Relaxed structures from a DFT study of gaseous IrMe3; name: trimethyliridium

They can include metastable forms and fragments. An ion may have rearranged or come apart. Learned potentials proposed many of the starting structures.

The neutral form of IrMe3 (3 C, 9 H and 1 Ir atoms, singlet), relaxed in ωB97X-D3(BJ):
13
pbc="F F F"
Ir 0.099 0.749 0.28
C 0.201 -0.633 1.697
H 0.069 -1.663 1.326
H 1.189 -0.557 2.197
H -0.58 -0.423 2.456
C 1.461 0.236 -1.065
H 2.467 0.323 -0.604
H 1.412 0.951 -1.911
H 1.338 -0.787 -1.456
C -1.653 0.471 -0.605
H -2.459 0.697 0.122
H -1.744 1.188 -1.446
H -1.8 -0.551 -0.992

The cation of IrMe3 (3 C, 9 H and 1 Ir atoms, charge +1, doublet), relaxed in ωB97X-D3(BJ):
13
pbc="F F F"
Ir -0.183 0.616 0.194
C -0.72 0.338 -1.692
H -1.819 0.449 -1.743
H -0.41 -0.665 -2.028
H -0.23 1.124 -2.295
C -1.077 -0.722 1.347
H -0.77 -0.519 2.389
H -2.168 -0.579 1.236
H -0.782 -1.74 1.041
C 1.782 0.438 0.362
H 2.241 1.213 -0.278
H 2.041 0.616 1.422
H 2.096 -0.57 0.046

The anion of IrMe3 (3 C, 9 H and 1 Ir atoms, charge -1, doublet), relaxed in ωB97X-D3(BJ):
13
pbc="F F F"
Ir -0.124 -0.265 0.618
C 0.584 1.117 -0.647
H 1.681 1.256 -0.547
H 0.383 0.805 -1.694
H 0.104 2.108 -0.499
C 1.5 -1.575 0.317
H 2.408 -1.103 0.757
H 1.722 -1.757 -0.754
H 1.394 -2.568 0.805
C -2.124 0.378 0.43
H -2.871 -0.27 0.939
H -2.45 0.49 -0.624
H -2.208 1.384 0.9
